Relaxed structures: Pn-3m Cu2O(110) on I41/amd Mg2NF(001)

2 cells of Cu2O(110) on 3 of Mg2NF(001), with [001] along [100]; the film is strained by +4.0% and −2.0% in the plane and −1.8% along its normal. The learned potential PET-MAD placed the film on the substrate, for up to three pairs of terminations. DFT then relaxed up to 6 Å on each side of the interface, with the rest of the substrate held and the rest of the film rigid, and the same atoms of each slab alone.

The interface (64 Cu, 24 F, 48 Mg, 24 N and 32 O atoms), relaxed in r2SCAN+rVV10:
192
Lattice="4.1561 0 0 0 12.4684 0 0 0 56" pbc="T T F"
Mg 2.074 2.078 7.098
Mg 2.074 6.234 7.098
Mg 2.074 10.39 7.098
F 4.154 2.078 7.159
F 4.154 6.234 7.159
F 4.154 10.39 7.159
N 2.074 0 7.428
N 2.074 4.156 7.428
N 2.074 8.312 7.428
Mg 4.153 4.154 7.686
Mg 4.153 8.31 7.686
Mg 4.153 12.466 7.686
Mg 2.076 -0.001 9.525
Mg 2.076 4.155 9.525
Mg 2.076 8.312 9.525
N 4.155 0 9.901
N 4.155 4.156 9.901
N 4.155 8.312 9.901
F 2.077 2.077 9.958
F 2.077 6.233 9.958
F 2.077 10.389 9.958
Mg 4.154 2.077 10.29
Mg 4.154 6.234 10.29
Mg 4.154 10.39 10.29
Mg 0 0 12.032
Mg 0 4.156 12.032
Mg 0 8.312 12.032
F 2.078 0 12.401
N 0 2.078 12.401
F 2.078 4.156 12.401
N 0 6.234 12.401
F 2.078 8.312 12.401
N 0 10.39 12.401
Mg 2.078 2.078 12.77
Mg 2.078 6.234 12.77
Mg 2.078 10.39 12.77
Mg 0 2.078 14.529
Mg 0 6.234 14.529
Mg 0 10.39 14.529
F 0 0 14.898
N 2.078 2.078 14.898
F 0 4.156 14.898
N 2.078 6.234 14.898
F 0 8.312 14.898
N 2.078 10.39 14.898
Mg 2.078 0 15.266
Mg 2.078 4.156 15.266
Mg 2.078 8.312 15.266
Mg 2.078 2.078 17.026
Mg 2.078 6.234 17.026
Mg 2.078 10.39 17.026
N 2.078 0 17.394
F 0 2.078 17.394
N 2.078 4.156 17.394
F 0 6.234 17.394
N 2.078 8.312 17.394
F 0 10.39 17.394
Mg 0 0 17.763
Mg 0 4.156 17.763
Mg 0 8.312 17.763
Mg 2.078 0 19.522
Mg 2.078 4.156 19.522
Mg 2.078 8.312 19.522
N 0 0 19.891
F 2.078 2.078 19.891
N 0 4.156 19.891
F 2.078 6.234 19.891
N 0 8.312 19.891
F 2.078 10.39 19.891
Mg 0 2.078 20.26
Mg 0 6.234 20.26
Mg 0 10.39 20.26
Mg 4.147 8.349 22.04
Mg 4.155 12.438 21.985
Mg 4.15 4.145 22.078
F 2.076 12.403 22.225
N 0 2.032 22.311
N 4.135 6.278 22.385
F 2.069 8.341 22.4
F 2.071 4.199 22.514
N 4.151 10.401 22.483
Mg 2.08 1.944 22.634
Mg 2.055 6.315 22.708
Mg 2.073 10.406 22.873
Mg 0.015 2.006 24.432
F 4.144 4.151 24.377
Mg 4.128 6.259 24.509
N 2.082 2.085 24.675
Mg 2.107 4.052 24.709
Mg 4.151 10.46 24.663
N 2.058 6.16 24.907
F 0.009 8.245 24.969
N 2.101 10.329 25.03
F 0.006 0.065 25.159
Mg 2.152 8.193 25.577
Mg 2.168 0.447 25.777
Cu 1.453 5.534 26.605
Cu 1.641 10.552 26.785
O 2.652 7.814 27.527
O 2.749 1.273 27.569
Cu 3.624 2.918 27.783
O 0.351 4.575 27.811
Cu 3.533 6.187 27.904
Cu 3.666 9.258 28.085
Cu 3.731 12.294 28.151
O 0.584 10.754 28.294
Cu 1.727 1.435 29.094
Cu 1.641 7.659 29.067
Cu 1.562 4.523 29.202
Cu 1.881 10.764 29.566
Cu 3.803 3.014 30.642
O 2.748 4.527 30.623
O 0.73 1.524 30.652
Cu 3.786 6.051 30.66
O 0.708 7.546 30.66
Cu 3.972 9.15 30.822
Cu 3.984 12.393 30.826
O 3.103 10.773 30.924
Cu 1.763 1.417 32.168
Cu 1.763 4.533 32.169
Cu 1.763 7.651 32.168
Cu 1.763 10.768 32.169
O 2.858 1.417 33.64
Cu 3.843 2.972 33.641
O 0.666 4.534 33.64
Cu 3.842 6.094 33.639
O 2.858 7.651 33.64
Cu 3.843 9.207 33.641
O 0.666 10.768 33.64
Cu 3.842 12.328 33.639
Cu 1.763 1.416 35.112
Cu 1.763 4.534 35.111
Cu 1.763 7.651 35.112
Cu 1.763 10.768 35.111
O 0.666 1.416 36.583
Cu 3.842 2.977 36.583
O 2.858 4.534 36.583
Cu 3.843 6.09 36.584
O 0.666 7.651 36.583
Cu 3.842 9.211 36.583
O 2.858 10.768 36.583
Cu 3.843 12.324 36.584
Cu 1.763 1.417 38.054
Cu 1.763 4.533 38.055
Cu 1.763 7.651 38.054
Cu 1.763 10.768 38.055
O 2.858 1.417 39.526
Cu 3.843 2.972 39.527
O 0.666 4.534 39.526
Cu 3.842 6.094 39.525
O 2.858 7.651 39.526
Cu 3.843 9.207 39.527
O 0.666 10.768 39.526
Cu 3.842 12.328 39.525
Cu 1.763 1.416 40.998
Cu 1.763 4.534 40.997
Cu 1.763 7.651 40.998
Cu 1.763 10.768 40.997
O 0.666 1.416 42.469
Cu 3.842 2.977 42.468
O 2.858 4.534 42.469
Cu 3.843 6.09 42.47
O 0.666 7.651 42.469
Cu 3.842 9.211 42.468
O 2.858 10.768 42.469
Cu 3.843 12.324 42.47
Cu 1.763 1.417 43.94
Cu 1.763 4.533 43.941
Cu 1.763 7.651 43.94
Cu 1.763 10.768 43.941
O 2.872 1.423 45.381
Cu 3.893 2.966 45.404
O 0.713 4.539 45.431
Cu 3.889 6.111 45.401
O 2.872 7.657 45.381
Cu 3.893 9.2 45.404
O 0.713 10.774 45.431
Cu 3.889 12.345 45.401
Cu 1.602 1.416 46.735
Cu 1.602 7.65 46.735
Cu 1.88 4.539 46.877
Cu 1.88 10.773 46.877
Cu 4.098 3.08 48.186
Cu 4.095 5.999 48.19
Cu 4.098 9.315 48.186
Cu 4.095 12.233 48.19
O 3.042 4.539 48.276
O 3.042 10.773 48.276
O 0.759 1.422 48.445
O 0.759 7.656 48.445
Cu 2.59 1.423 48.965
Cu 2.59 7.657 48.965

The strained slab of Pn-3m Cu2O(110) alone (64 Cu and 32 O atoms), relaxed in r2SCAN+rVV10:
96
Lattice="4.1561 0 0 0 12.4684 0 0 0 35.84" pbc="T T F"
Cu 2.413 10.955 7.038
Cu 1.858 6.112 7.127
O 0.56 10.785 7.457
O 0.833 4.607 7.562
Cu 4.03 0.034 7.748
O 3.047 1.537 7.674
O 2.876 7.612 7.655
Cu 3.882 9.141 7.718
Cu 4.044 3.043 7.806
Cu 3.932 6.081 8.163
Cu 1.902 1.474 9.085
Cu 1.873 4.441 9.101
Cu 1.75 7.772 9.131
Cu 1.403 10.719 9.206
O 0.723 1.363 10.525
O 2.74 10.798 10.514
Cu 3.803 12.323 10.528
Cu 3.916 2.943 10.586
O 2.915 4.503 10.638
O 0.613 7.71 10.598
Cu 3.754 9.256 10.573
Cu 3.846 6.101 10.697
Cu 1.741 1.413 12.037
Cu 1.741 4.53 12.038
Cu 1.741 7.647 12.037
Cu 1.741 10.764 12.038
O 2.836 1.413 13.509
Cu 3.821 2.969 13.51
O 0.644 4.53 13.509
Cu 3.82 6.091 13.509
O 2.836 7.647 13.509
Cu 3.821 9.203 13.51
O 0.644 10.764 13.509
Cu 3.82 12.325 13.509
Cu 1.741 1.413 14.981
Cu 1.741 4.53 14.98
Cu 1.741 7.647 14.981
Cu 1.741 10.765 14.98
O 0.644 1.413 16.452
Cu 3.82 2.974 16.452
O 2.836 4.53 16.452
Cu 3.821 6.086 16.453
O 0.644 7.647 16.452
Cu 3.82 9.208 16.452
O 2.836 10.765 16.452
Cu 3.821 12.32 16.453
Cu 1.741 1.413 17.923
Cu 1.741 4.53 17.924
Cu 1.741 7.647 17.923
Cu 1.741 10.764 17.924
O 2.836 1.413 19.395
Cu 3.821 2.969 19.396
O 0.644 4.53 19.395
Cu 3.82 6.091 19.395
O 2.836 7.647 19.395
Cu 3.821 9.203 19.396
O 0.644 10.764 19.395
Cu 3.82 12.325 19.395
Cu 1.741 1.413 20.867
Cu 1.741 4.53 20.866
Cu 1.741 7.647 20.867
Cu 1.741 10.765 20.866
O 0.644 1.413 22.338
Cu 3.82 2.974 22.338
O 2.836 4.53 22.338
Cu 3.821 6.086 22.339
O 0.644 7.647 22.338
Cu 3.82 9.208 22.338
O 2.836 10.765 22.338
Cu 3.821 12.32 22.339
Cu 1.741 1.413 23.809
Cu 1.741 4.53 23.81
Cu 1.741 7.647 23.809
Cu 1.741 10.764 23.81
O 2.85 1.42 25.25
Cu 3.871 2.962 25.273
O 0.691 4.536 25.3
Cu 3.867 6.107 25.27
O 2.85 7.654 25.25
Cu 3.871 9.196 25.273
O 0.691 10.77 25.3
Cu 3.867 12.341 25.27
Cu 1.58 1.413 26.604
Cu 1.58 7.647 26.604
Cu 1.858 4.536 26.747
Cu 1.858 10.77 26.747
Cu 4.076 3.077 28.055
O 3.02 4.536 28.145
Cu 4.073 5.995 28.059
Cu 4.076 9.311 28.055
O 3.02 10.77 28.145
Cu 4.073 12.23 28.059
O 0.737 1.418 28.314
O 0.737 7.652 28.314
Cu 2.568 1.419 28.834
Cu 2.568 7.653 28.834
